Relaxed surfaces of InAg3Pt4 (R-3m)

Miller indices refer to the conventional cell with roughly a = 5.6 Å, c = 14.3 Å. A slab's termination, or an adsorbate's site, needn't be the most stable one. Unless it was free, the lattice is the bulk crystal's, which may come from another functional.

A (10-11) slab (6 Ag, 2 In and 8 Pt atoms), relaxed in r2SCAN with the first 8 atoms held:
16
Lattice="5.6737 0 0 -2.8368 4.9686 0 0 0 21.3583" pbc="T T F"
In 0 0 9.519
Ag 2.837 0 9.519
Pt -1.418 2.484 9.519
Pt 1.418 2.484 9.519
Ag 1.418 0.81 11.839
Ag 4.255 0.81 11.839
Pt 0 3.294 11.839
Pt 2.837 3.294 11.839
Ag -1.405 4.129 7.01
Ag 1.405 4.129 7.01
Pt 2.837 1.671 7.322
Pt 0 1.619 7.352
Pt -1.414 4.07 14.036
Pt 1.414 4.07 14.036
Ag 0 1.582 14.304
In 2.837 1.6 14.456

A (10-11) slab (6 Ag, 2 In and 8 Pt atoms), relaxed in r2SCAN with the first 8 atoms held:
16
Lattice="5.6737 0 0 -2.8368 4.9686 0 0 0 21.3583" pbc="T T F"
Ag -1.405 4.129 5.76
Ag 1.405 4.129 5.76
Pt 0 1.619 6.102
Pt 2.837 1.671 6.072
In 0 0 8.269
Ag 2.837 0 8.269
Pt -1.418 2.484 8.269
Pt 1.418 2.484 8.269
Pt 0 3.284 10.521
Pt 2.837 3.315 10.523
Ag 1.431 0.86 10.66
Ag 4.243 0.86 10.66
Pt -1.414 3.987 12.752
Pt 1.414 3.987 12.752
Ag 0 1.514 13.093
In 2.837 1.527 13.262

A (10-11) slab (6 Ag, 2 In and 8 Pt atoms), relaxed in r2SCAN with the first 8 atoms held:
16
Lattice="5.6737 0 0 -2.8368 4.9686 0 0 0 21.3583" pbc="T T F"
In 2.837 1.6 5.653
Ag 0 1.582 5.804
Pt -1.414 4.07 6.073
Pt 1.414 4.07 6.073
Ag 1.418 0.81 8.269
Ag 4.255 0.81 8.269
Pt 0 3.294 8.269
Pt 2.837 3.294 8.269
Pt -1.424 2.503 10.537
Pt 1.424 2.503 10.537
Ag 0 4.931 10.627
In 2.837 4.898 10.649
Pt 0 1.657 12.716
Pt 2.837 1.711 12.755
Ag -1.403 4.16 13.131
Ag 1.403 4.16 13.131

A (10-11) slab with H2O added as an adsorbate (18 Ag, 2 H, 6 In, 1 O and 24 Pt atoms), relaxed in r2SCAN with the first 24 atoms held:
51
Lattice="-8.5105 4.9686 0 -8.5105 -4.9686 0 0 0 21.3583" pbc="T T F"
Ag -12.779 -0.84 5.76
Ag -9.916 -0.84 5.76
Ag -7.105 -0.84 5.76
Ag -4.242 -0.84 5.76
Ag -9.942 4.129 5.76
Ag -7.079 4.129 5.76
Pt -8.51 -3.35 6.102
Pt -11.347 -3.298 6.072
Pt -5.674 -3.298 6.072
Pt -11.347 1.619 6.102
Pt -5.674 1.619 6.102
Pt -8.51 1.671 6.072
Pt -9.929 -2.484 8.269
Pt -7.092 -2.484 8.269
Pt -4.255 -2.484 8.269
Ag -14.184 0 8.269
In -11.347 0 8.269
Ag -8.51 0 8.269
In -5.674 0 8.269
Ag -2.837 0 8.269
In 0 0 8.269
Pt -9.929 2.484 8.269
Pt -7.092 2.484 8.269
Pt -4.255 2.484 8.269
Pt -11.346 -1.662 10.517
Pt -8.51 -1.691 10.513
Pt -5.674 -1.655 10.511
Pt -11.348 3.277 10.512
Pt -8.512 3.307 10.516
Pt -5.673 3.281 10.515
Ag -9.943 -4.117 10.655
Ag -7.078 -4.113 10.659
Ag -12.779 0.855 10.658
Ag -9.915 0.852 10.655
Ag -7.104 0.859 10.656
Ag -4.243 0.858 10.656
Pt -12.774 -0.986 12.749
Pt -9.919 -0.99 12.744
Pt -7.092 -0.991 12.743
Pt -4.254 -0.994 12.74
Pt -9.939 3.978 12.744
Pt -7.085 3.98 12.748
Ag -8.509 -3.46 13.074
Ag -11.348 1.508 13.075
Ag -5.673 1.505 13.09
In -8.509 1.524 13.244
In -2.838 1.527 13.242
In -14.184 1.488 13.301
H -6.34 -1.876 15.421
O -5.723 -2.594 15.64
H -4.866 -2.147 15.685

A (10-11) slab with NH3 added as an adsorbate (18 Ag, 3 H, 6 In, 1 N and 24 Pt atoms), relaxed in r2SCAN with the first 24 atoms held:
52
Lattice="-8.5105 4.9686 0 -8.5105 -4.9686 0 0 0 21.3583" pbc="T T F"
In -14.184 1.6 5.653
In -8.51 1.6 5.653
In -2.837 1.6 5.653
Ag -8.51 -3.387 5.804
Ag -11.347 1.582 5.804
Ag -5.674 1.582 5.804
Pt -12.77 -0.899 6.073
Pt -9.925 -0.899 6.073
Pt -7.096 -0.899 6.073
Pt -4.251 -0.899 6.073
Pt -9.933 4.07 6.073
Pt -7.088 4.07 6.073
Pt -11.347 -1.674 8.269
Pt -8.51 -1.674 8.269
Pt -5.674 -1.674 8.269
Ag -15.603 0.81 8.269
Ag -12.766 0.81 8.269
Ag -9.929 0.81 8.269
Ag -7.092 0.81 8.269
Ag -4.255 0.81 8.269
Ag -1.418 0.81 8.269
Pt -11.347 3.294 8.269
Pt -8.51 3.294 8.269
Pt -5.674 3.294 8.269
Pt -12.767 -2.458 10.519
Pt -4.254 -2.458 10.519
Pt -9.924 2.522 10.519
Pt -7.097 2.522 10.519
Pt -9.908 -2.486 10.562
Pt -7.113 -2.486 10.562
In -11.344 -0.076 10.641
In -5.677 -0.076 10.641
Ag -14.174 -0.02 10.622
Ag -8.51 -0.035 10.612
Ag -2.847 -0.02 10.622
In -8.51 4.941 10.661
Pt -11.35 1.67 12.706
Pt -8.51 1.731 12.729
Pt -5.671 1.67 12.706
Pt -8.51 -3.253 12.847
Pt -11.388 -3.234 12.758
Pt -5.633 -3.234 12.758
Ag -15.557 -0.825 13.051
Ag -12.773 -0.787 13.144
Ag -9.922 -0.76 13.106
Ag -7.099 -0.76 13.106
Ag -4.248 -0.787 13.144
Ag -1.464 -0.825 13.051
N -8.51 -3.423 15.014
H -8.51 -4.385 15.334
H -9.339 -2.964 15.377
H -7.682 -2.964 15.377

A (10-11) slab with NH3 added as an adsorbate (18 Ag, 3 H, 6 In, 1 N and 24 Pt atoms), relaxed in r2SCAN with the first 24 atoms held:
52
Lattice="-8.5105 4.9686 0 -8.5105 -4.9686 0 0 0 21.3583" pbc="T T F"
Ag -12.779 -0.84 5.76
Ag -9.916 -0.84 5.76
Ag -7.105 -0.84 5.76
Ag -4.242 -0.84 5.76
Ag -9.942 4.129 5.76
Ag -7.079 4.129 5.76
Pt -8.51 -3.35 6.102
Pt -11.347 -3.298 6.072
Pt -5.674 -3.298 6.072
Pt -11.347 1.619 6.102
Pt -5.674 1.619 6.102
Pt -8.51 1.671 6.072
Pt -9.929 -2.484 8.269
Pt -7.092 -2.484 8.269
Pt -4.255 -2.484 8.269
Ag -14.184 0 8.269
In -11.347 0 8.269
Ag -8.51 0 8.269
In -5.674 0 8.269
Ag -2.837 0 8.269
In 0 0 8.269
Pt -9.929 2.484 8.269
Pt -7.092 2.484 8.269
Pt -4.255 2.484 8.269
Pt -11.346 -1.662 10.517
Pt -8.513 -1.692 10.513
Pt -5.674 -1.65 10.507
Pt -11.346 3.276 10.513
Pt -8.513 3.306 10.516
Pt -5.674 3.28 10.517
Ag -9.944 -4.12 10.65
Ag -7.077 -4.112 10.662
Ag -9.915 0.849 10.65
Ag -12.782 0.856 10.662
Ag -7.106 0.857 10.66
Ag -4.242 0.857 10.66
Pt -9.917 -0.987 12.745
Pt -7.089 -1.01 12.743
Pt -4.26 -1.011 12.743
Pt -9.942 3.981 12.745
Pt -12.779 -0.988 12.752
Pt -7.08 3.98 12.752
Ag -8.516 -3.465 13.066
Ag -11.343 1.504 13.068
Ag -5.674 1.496 13.092
In -8.508 1.528 13.236
In -2.84 1.528 13.236
In -14.184 1.496 13.307
N -5.695 -3.248 15.705
H -6.456 -2.626 15.955
H -13.337 2.146 16.009
H -14.328 0.838 16.187
